Relaxed surfaces of MnPd (P4/mmm)

Miller indices refer to the conventional cell with roughly a = 2.9 Å, c = 3.6 Å. A slab's termination, or an adsorbate's site, needn't be the most stable one. Unless it was free, the lattice is the bulk crystal's, which may come from another functional.

A (101) slab (8 Mn and 8 Pd atoms), relaxed in r2SCAN:
16
Lattice="5.4181 0 0 2.4262 4.8445 0 0 0 20.9975" pbc="T T F"
Mn 1.423 0.879 7.106
Mn 5.346 3.301 7.106
Pd 4.113 0.867 7.205
Pd 2.617 3.289 7.205
Mn 2.987 1.845 9.369
Pd 5.704 1.849 9.373
Pd 4.208 4.272 9.373
Mn 6.909 4.267 9.369
Pd 3.272 0.348 11.624
Mn 0.571 0.352 11.628
Pd 1.776 2.77 11.624
Mn 4.493 2.775 11.628
Pd 4.863 1.33 13.792
Pd 3.367 3.752 13.792
Mn 2.134 1.318 13.892
Mn 6.056 3.74 13.892

A (101) slab with H added as an adsorbate (1 H, 24 Mn and 24 Pd atoms, net moment 0.3 μB), relaxed in r2SCAN with the first 24 atoms held:
49
Lattice="7.8443 4.8445 0 -0.5657 9.6891 0 0 0 20.9975" pbc="T T F"
Mn 1.423 0.879 5.856
Mn -0.073 3.301 5.856
Mn 5.346 3.301 5.856
Mn 3.85 5.724 5.856
Mn 2.354 8.146 5.856
Mn 6.276 10.568 5.856
Pd 2.617 3.289 5.955
Pd 1.121 5.712 5.955
Pd 6.539 5.712 5.955
Pd -0.375 8.134 5.955
Pd 5.043 8.134 5.955
Pd 3.547 10.556 5.955
Pd 0.285 1.849 8.123
Mn 2.987 1.845 8.119
Mn 1.491 4.267 8.119
Pd 4.208 4.272 8.123
Mn 6.909 4.267 8.119
Mn -0.005 6.689 8.119
Pd 2.712 6.694 8.123
Mn 5.413 6.689 8.119
Pd 1.216 9.116 8.123
Mn 3.917 9.112 8.119
Pd 6.634 9.116 8.123
Pd 5.138 11.538 8.123
Mn 0.57 0.352 10.374
Pd 1.779 2.769 10.381
Mn 4.501 2.78 10.379
Pd 0.285 5.193 10.372
Mn 3.002 5.198 10.375
Pd 5.705 5.201 10.379
Mn 1.5 7.625 10.38
Pd 4.205 7.618 10.372
Mn 6.924 7.616 10.38
Pd 2.707 10.04 10.381
Mn 5.426 10.045 10.375
Pd 6.639 12.461 10.379
Pd 3.367 3.758 12.538
Pd 1.873 6.186 12.533
Pd 5.804 8.594 12.533
Pd 4.303 11.017 12.538
Mn 2.156 1.331 12.647
Mn 0.644 3.761 12.638
Mn 4.57 6.164 12.642
Pd 7.294 6.168 12.596
Pd 0.371 8.604 12.596
Mn 3.085 8.581 12.638
Mn 6.992 11.015 12.642
Mn 6.048 3.735 12.65
H 0.643 0.397 13.588

A (101) slab with H added as an adsorbate (1 H, 24 Mn and 24 Pd atoms), relaxed in r2SCAN with the first 24 atoms held:
49
Lattice="7.8443 4.8445 0 -0.5657 9.6891 0 0 0 20.9975" pbc="T T F"
Mn 1.423 0.879 5.856
Mn -0.073 3.301 5.856
Mn 5.346 3.301 5.856
Mn 3.85 5.724 5.856
Mn 2.354 8.146 5.856
Mn 6.276 10.568 5.856
Pd 2.617 3.289 5.955
Pd 1.121 5.712 5.955
Pd 6.539 5.712 5.955
Pd -0.375 8.134 5.955
Pd 5.043 8.134 5.955
Pd 3.547 10.556 5.955
Pd 0.285 1.849 8.123
Mn 2.987 1.845 8.119
Mn 1.491 4.267 8.119
Pd 4.208 4.272 8.123
Mn 6.909 4.267 8.119
Mn -0.005 6.689 8.119
Pd 2.712 6.694 8.123
Mn 5.413 6.689 8.119
Pd 1.216 9.116 8.123
Mn 3.917 9.112 8.119
Pd 6.634 9.116 8.123
Pd 5.138 11.538 8.123
Mn 0.574 0.354 10.375
Pd 1.774 2.769 10.374
Mn 4.493 2.778 10.366
Pd 0.271 5.194 10.387
Mn 2.992 5.2 10.377
Pd 5.696 5.184 10.387
Mn 1.503 7.621 10.375
Pd 4.2 7.613 10.374
Mn 6.92 7.613 10.377
Pd 2.723 10.047 10.395
Mn 5.427 10.04 10.366
Pd 6.633 12.462 10.368
Pd 3.347 3.756 12.529
Pd 1.855 6.173 12.545
Pd 7.281 6.161 12.545
Pd 0.378 8.599 12.53
Pd 5.788 8.578 12.529
Mn 2.113 1.316 12.649
Mn 0.632 3.732 12.646
Mn 6.054 3.741 12.636
Mn 4.55 6.161 12.646
Mn 3.053 8.567 12.649
Pd 4.254 10.993 12.559
Mn 6.986 11.004 12.636
H 5.435 11.723 13.625

A (101) slab with S added as an adsorbate (24 Mn, 24 Pd and 1 S atoms), relaxed in r2SCAN with the first 24 atoms held:
49
Lattice="7.8443 4.8445 0 -0.5657 9.6891 0 0 0 20.9975" pbc="T T F"
Mn 1.423 0.879 5.856
Mn -0.073 3.301 5.856
Mn 5.346 3.301 5.856
Mn 3.85 5.724 5.856
Mn 2.354 8.146 5.856
Mn 6.276 10.568 5.856
Pd 2.617 3.289 5.955
Pd 1.121 5.712 5.955
Pd 6.539 5.712 5.955
Pd -0.375 8.134 5.955
Pd 5.043 8.134 5.955
Pd 3.547 10.556 5.955
Pd 0.285 1.849 8.123
Mn 2.987 1.845 8.119
Mn 1.491 4.267 8.119
Pd 4.208 4.272 8.123
Mn 6.909 4.267 8.119
Mn -0.005 6.689 8.119
Pd 2.712 6.694 8.123
Mn 5.413 6.689 8.119
Pd 1.216 9.116 8.123
Mn 3.917 9.112 8.119
Pd 6.634 9.116 8.123
Pd 5.138 11.538 8.123
Pd 1.774 2.77 10.366
Pd 0.267 5.197 10.386
Mn 2.992 5.193 10.374
Pd 5.697 5.179 10.386
Mn 1.501 7.623 10.369
Pd 4.202 7.613 10.366
Mn 6.913 7.617 10.374
Mn 0.008 10.04 10.369
Pd 2.721 10.046 10.373
Mn 5.423 10.051 10.379
Mn 3.935 12.459 10.379
Pd 6.635 12.463 10.371
Pd 3.346 3.753 12.528
Pd 1.871 6.172 12.53
Pd 7.286 6.177 12.53
Pd 0.388 8.605 12.528
Pd 5.784 8.578 12.528
Mn 2.107 1.312 12.63
Mn 0.639 3.742 12.634
Mn 4.562 6.162 12.634
Mn 3.047 8.563 12.63
Pd 4.196 10.957 12.573
Mn 6.063 3.772 12.676
Mn 7.018 10.999 12.676
S 5.61 11.83 14.291

A (101) slab (24 Mn and 24 Pd atoms), relaxed in r2SCAN with the first 24 atoms held:
48
Lattice="7.8443 4.8445 0 -0.5657 9.6891 0 0 0 20.9975" pbc="T T F"
Mn 1.423 0.879 5.856
Mn -0.073 3.301 5.856
Mn 5.346 3.301 5.856
Mn 3.85 5.724 5.856
Mn 2.354 8.146 5.856
Mn 6.276 10.568 5.856
Pd 2.617 3.289 5.955
Pd 1.121 5.712 5.955
Pd 6.539 5.712 5.955
Pd -0.375 8.134 5.955
Pd 5.043 8.134 5.955
Pd 3.547 10.556 5.955
Pd 0.285 1.849 8.123
Mn 2.987 1.845 8.119
Mn 1.491 4.267 8.119
Pd 4.208 4.272 8.123
Mn 6.909 4.267 8.119
Mn -0.005 6.689 8.119
Pd 2.712 6.694 8.123
Mn 5.413 6.689 8.119
Pd 1.216 9.116 8.123
Mn 3.917 9.112 8.119
Pd 6.634 9.116 8.123
Pd 5.138 11.538 8.123
Mn 0.578 0.357 10.38
Pd 1.785 2.775 10.373
Mn 4.501 2.779 10.38
Pd 0.289 5.197 10.373
Mn 3.005 5.202 10.38
Pd 5.707 5.198 10.373
Mn 1.508 7.624 10.38
Pd 4.211 7.62 10.373
Mn 6.927 7.624 10.38
Pd 2.715 10.042 10.373
Mn 5.431 10.047 10.38
Pd 6.637 12.464 10.373
Pd 3.378 3.759 12.542
Pd 1.882 6.182 12.543
Pd 7.3 6.182 12.543
Pd 0.386 8.604 12.543
Pd 5.804 8.604 12.542
Pd 4.308 11.026 12.541
Mn 2.146 1.325 12.641
Mn 0.65 3.748 12.641
Mn 6.068 3.748 12.642
Mn 4.572 6.17 12.641
Mn 3.076 8.592 12.641
Mn 6.999 11.014 12.642
